Relaxed structures from a DFT study of these cases:
- W in place of one Si atom in the top plane of the Si-terminated ZrSi2(021) surface; axes c < a < b
- W in place of one Si atom 0.4 Å below the Si-terminated ZrSi2(021) surface; axes c < a < b
- W in place of one Si atom 5.3 Å below the Si-terminated ZrSi2(021) surface; axes c < a < b
- W in place of one Si atom 5.6 Å below the Si-terminated ZrSi2(021) surface; axes c < a < b

They can include metastable forms, forms that only their symmetry keeps from distorting, and reference structures, such as a clean host or a free molecule. Many lattices were held, and may come from another functional. Learned potentials proposed many of the starting structures, and made any amorphous part.

A slab (31 Si, 1 W and 16 Zr atoms), relaxed in rev-vdW-DF2 with the first 16 atoms held:
48
Lattice="8.4584 0 0 -1.6152 7.2137 0 0 0 25.7" pbc="T T F"
Si 7.926 1.775 5.5
Si 7.119 5.381 5.5
Si 4.59 1.028 5.852
Si 3.782 4.634 5.852
Zr 1.922 0.43 6.544
Zr 1.115 4.037 6.544
Zr 6.049 3.248 6.8
Zr 5.241 6.855 6.8
Si 3.381 2.651 7.493
Si 2.574 6.258 7.493
Si 0.045 1.904 7.844
Si -0.763 5.511 7.844
Si 6.331 1.417 8.789
Si 5.524 5.024 8.789
Si 2.995 0.67 9.141
Si 2.187 4.277 9.141
Zr 0.329 0.073 9.842
Zr -0.479 3.681 9.841
Zr 4.458 2.894 10.14
Zr 3.652 6.498 10.14
Si 1.798 2.299 10.8
Si 0.992 5.905 10.798
Si 6.897 1.548 11.131
Si 6.092 5.152 11.13
Si 4.748 1.067 12.128
Si 3.95 4.673 12.131
Si 1.398 0.317 12.457
Si 0.591 3.922 12.464
Zr 6.391 3.334 13.111
Zr 5.581 6.929 13.103
Zr 2.867 2.538 13.433
Zr 2.06 6.146 13.434
Si 0.197 1.936 14.092
Si -0.61 5.554 14.088
Si 5.404 1.216 14.451
Si 4.568 4.814 14.485
Si 3.268 0.743 15.443
Si 2.401 4.324 15.434
Si 6.595 7.176 15.814
Si 7.419 3.55 15.854
Zr 4.714 2.92 16.445
Zr 3.883 6.593 16.448
Zr 1.326 2.137 16.685
Zr 0.501 5.852 16.684
Si 6.333 5.22 17.334
Si 7.09 1.583 17.36
Si 2.635 4.375 17.806
W 3.485 0.786 17.874

A slab (31 Si, 1 W and 16 Zr atoms), relaxed in rev-vdW-DF2 with the first 16 atoms held:
48
Lattice="8.4584 0 0 -1.6152 7.2137 0 0 0 25.7" pbc="T T F"
Si 7.926 1.775 5.5
Si 7.119 5.381 5.5
Si 4.59 1.028 5.852
Si 3.782 4.634 5.852
Zr 1.922 0.43 6.544
Zr 1.115 4.037 6.544
Zr 6.049 3.248 6.8
Zr 5.241 6.855 6.8
Si 3.381 2.651 7.493
Si 2.574 6.258 7.493
Si 0.045 1.904 7.844
Si -0.763 5.511 7.844
Si 6.331 1.417 8.789
Si 5.524 5.024 8.789
Si 2.995 0.67 9.141
Si 2.187 4.277 9.141
Zr 0.322 0.066 9.841
Zr -0.487 3.682 9.846
Zr 4.464 2.901 10.136
Zr 3.653 6.494 10.13
Si 1.8 2.295 10.778
Si 0.996 5.894 10.77
Si 6.904 1.549 11.152
Si 6.105 5.15 11.152
Si 4.737 1.052 12.085
Si 3.973 4.691 12.145
Si 1.384 0.287 12.443
Si 0.536 3.957 12.499
Zr 5.547 6.942 13.134
Zr 6.36 3.312 13.17
Zr 2.883 2.55 13.382
Zr 2.038 6.138 13.4
Si 0.351 1.933 13.956
Si -0.627 5.536 14.154
Si 5.129 1.124 14.424
Si 4.523 4.823 14.513
Si 3.035 0.693 15.418
Si 2.303 4.316 15.391
W 7.191 1.449 15.635
Si 7.328 3.824 16.041
Zr 4.626 2.94 16.451
Zr 3.837 6.508 16.497
Zr 1.235 2.195 16.673
Zr 0.468 5.818 16.772
Si 6.494 7.092 17.192
Si 3.49 0.792 17.748
Si 2.597 4.37 17.742
Si 6.086 4.908 17.788

A slab (31 Si, 1 W and 16 Zr atoms), relaxed in rev-vdW-DF2 with the first 16 atoms held:
48
Lattice="8.4584 0 0 -1.6152 7.2137 0 0 0 25.7" pbc="T T F"
Si 7.926 1.775 5.5
Si 7.119 5.381 5.5
Si 4.59 1.028 5.852
Si 3.782 4.634 5.852
Zr 1.922 0.43 6.544
Zr 1.115 4.037 6.544
Zr 6.049 3.248 6.8
Zr 5.241 6.855 6.8
Si 3.381 2.651 7.493
Si 2.574 6.258 7.493
Si 0.045 1.904 7.844
Si -0.763 5.511 7.844
Si 6.331 1.417 8.789
Si 5.524 5.024 8.789
Si 2.995 0.67 9.141
Si 2.187 4.277 9.141
Zr 0.344 0.077 9.827
Zr -0.494 3.676 9.817
Zr 4.465 2.889 10.134
Zr 3.658 6.504 10.133
Si 1.816 2.29 10.762
Si 1 5.919 10.759
Si 6.9 1.511 11.145
Si 6.105 5.19 11.133
Si 3.94 4.683 12.119
Si 4.713 1.047 12.15
Si 0.626 3.936 12.323
Zr 6.259 3.306 13.054
Zr 5.545 6.906 13.168
Zr 2.865 2.576 13.403
Zr 2.083 6.113 13.412
Si 0.021 2.217 13.938
Si -0.663 5.218 13.956
W 1.313 0.294 14.261
Si 4.521 4.802 14.519
Si 5.47 1.224 14.554
Si 2.323 4.303 15.403
Si 3.341 0.759 15.492
Si 7.356 3.551 15.796
Si 6.406 7.116 15.963
Zr 4.669 2.964 16.527
Zr 3.826 6.51 16.514
Zr 1.241 2.125 16.61
Zr 0.424 5.826 16.622
Si 7.097 1.642 17.389
Si 6.313 5.153 17.394
Si 2.521 4.344 17.74
Si 3.396 0.759 17.823

A slab (31 Si, 1 W and 16 Zr atoms), relaxed in rev-vdW-DF2 with the first 16 atoms held:
48
Lattice="8.4584 0 0 -1.6152 7.2137 0 0 0 25.7" pbc="T T F"
Si 7.926 1.775 5.5
Si 7.119 5.381 5.5
Si 4.59 1.028 5.852
Si 3.782 4.634 5.852
Zr 1.922 0.43 6.544
Zr 1.115 4.037 6.544
Zr 6.049 3.248 6.8
Zr 5.241 6.855 6.8
Si 3.381 2.651 7.493
Si 2.574 6.258 7.493
Si 0.045 1.904 7.844
Si -0.763 5.511 7.844
Si 6.331 1.417 8.789
Si 5.524 5.024 8.789
Si 2.995 0.67 9.141
Si 2.187 4.277 9.141
Zr 0.318 0.08 9.827
Zr -0.503 3.664 9.871
Zr 4.496 2.921 10.136
Zr 3.622 6.489 10.151
Si 1.986 2.296 10.653
Si 0.966 5.875 10.816
Si 6.694 1.48 11.138
Si 6.083 5.198 11.203
Si 4.573 1.066 12.171
Si 3.891 4.684 12.171
W 0.36 1.666 12.276
Si 0.466 4.125 12.534
Zr 6.286 3.313 13.194
Zr 5.417 6.909 13.26
Zr 2.775 2.617 13.484
Zr 1.95 6.165 13.513
Si -0.74 5.55 14.187
Si 5.22 1.221 14.584
Si 0.154 1.825 14.613
Si 4.409 4.788 14.583
Si 3.005 0.775 15.482
Si 2.232 4.31 15.522
Si 7.301 3.599 15.891
Si 6.409 7.143 16.121
Zr 3.729 6.565 16.533
Zr 4.563 2.963 16.589
Zr 0.34 5.805 16.798
Zr 1.127 2.21 17.004
Si 6.918 1.676 17.525
Si 6.22 5.119 17.519
Si 3.319 0.769 17.828
Si 2.518 4.439 17.862

A slab (31 Si, 1 W and 16 Zr atoms), relaxed in rev-vdW-DF2 with the first 16 atoms held:
48
Lattice="8.4584 0 0 -1.6152 7.2137 0 0 0 25.7" pbc="T T F"
Si 7.926 1.775 5.5
Si 7.119 5.381 5.5
Si 4.59 1.028 5.852
Si 3.782 4.634 5.852
Zr 1.922 0.43 6.544
Zr 1.115 4.037 6.544
Zr 6.049 3.248 6.8
Zr 5.241 6.855 6.8
Si 3.381 2.651 7.493
Si 2.574 6.258 7.493
Si 0.045 1.904 7.844
Si -0.763 5.511 7.844
Si 6.331 1.417 8.789
Si 5.524 5.024 8.789
Si 2.995 0.67 9.141
Si 2.187 4.277 9.141
Zr 0.273 0.08 9.872
Zr -0.51 3.651 9.875
Zr 4.455 2.976 10.088
Zr 3.678 6.425 10.09
Si 1.781 2.274 10.84
Si 0.96 5.922 10.834
Si 6.554 1.468 11.167
Si 6.061 5.144 11.163
W 4.016 0.906 11.826
Si 3.924 4.669 12.2
Si 1.328 0.307 12.505
Si 0.477 3.887 12.503
Zr 6.258 3.286 13.14
Zr 5.459 6.916 13.143
Zr 2.72 2.596 13.571
Zr 1.943 6.031 13.563
Si 0.073 1.914 14.141
Si -0.731 5.521 14.135
Si 5.05 1.131 14.267
Si 4.494 4.797 14.573
Si 3.083 0.689 15.528
Si 2.322 4.315 15.575
Si 6.499 7.144 15.837
Si 7.298 3.53 15.854
Zr 4.612 2.894 16.484
Zr 3.793 6.575 16.48
Zr 1.162 2.163 16.746
Zr 0.342 5.753 16.728
Si 7.011 1.564 17.331
Si 6.184 5.18 17.349
Si 3.325 0.74 17.849
Si 2.552 4.369 17.877
